Relaxed crystal structures

Re3BC (Cmcm), relaxed in r2SCAN:
{"group": "Cmcm", "cell": {"a": 2.941, "b": 9.893, "c": 7.64}, "sites": [["Re", "4c", 0, 0.0998, 0.25], ["Re", "8f", 0, 0.352, 0.0694], ["B", "4c", 0, 0.7575, 0.25], ["C", "4a", 0, 0, 0]]}

AgCO3 (Cmcm), relaxed in r2SCAN:
{"group": "Cmcm", "cell": {"a": 3.822, "b": 8.07, "c": 7.734}, "sites": [["Ag", "4a", 0, 0, 0], ["O", "4c", 0, 0.1104, 0.25], ["C", "4c", 0, 0.2747, 0.25], ["O", "8f", 0, 0.3452, 0.1042]]}

CdCO3 (Cmcm), relaxed in r2SCAN:
{"group": "Cmcm", "cell": {"a": 3.571, "b": 8.426, "c": 7.927}, "sites": [["Cd", "4a", 0, 0, 0], ["O", "4c", 0, 0.1308, 0.25], ["C", "4c", 0, 0.2835, 0.25], ["O", "8f", 0, 0.3574, 0.108]]}

AgCO3 (Cmcm), relaxed in r2SCAN:
{"group": "Cmcm", "cell": {"a": 5.019, "b": 6.221, "c": 8.74}, "sites": [["Ag", "4a", 0, 0, 0], ["O", "4c", 0, 1.0056, 0.25], ["C", "4c", 0, 0.2165, 0.25], ["O", "8f", 0, 0.3087, 0.1207]]}

TlCO3 (Cmcm), relaxed in r2SCAN:
{"group": "Cmcm", "cell": {"a": 4.001, "b": 8.366, "c": 8.609}, "sites": [["Tl", "4a", 0, 0, 0], ["O", "4c", 0, 0.1245, 0.25], ["C", "4c", 0, 0.2821, 0.25], ["O", "8f", 0, 0.3538, 0.119]]}

AuCO3 (Cmcm), relaxed in r2SCAN:
{"group": "Cmcm", "cell": {"a": 5.903, "b": 4.901, "c": 9.273}, "sites": [["Au", "4a", 0, 0, 0], ["O", "4c", 0, 0.9578, 0.25], ["C", "4c", 0, 0.2232, 0.25], ["O", "8f", 0, 0.3448, 0.1287]]}

Mo3C2 (Cmcm), relaxed in r2SCAN:
{"group": "Cmcm", "cell": {"a": 2.984, "b": 10.004, "c": 7.587}, "sites": [["Mo", "4c", 0, 0.1013, 0.25], ["Mo", "8f", 0, 0.3571, 0.0718], ["C", "4c", 0, 0.7534, 0.25], ["C", "4a", 0, 0, 0]]}
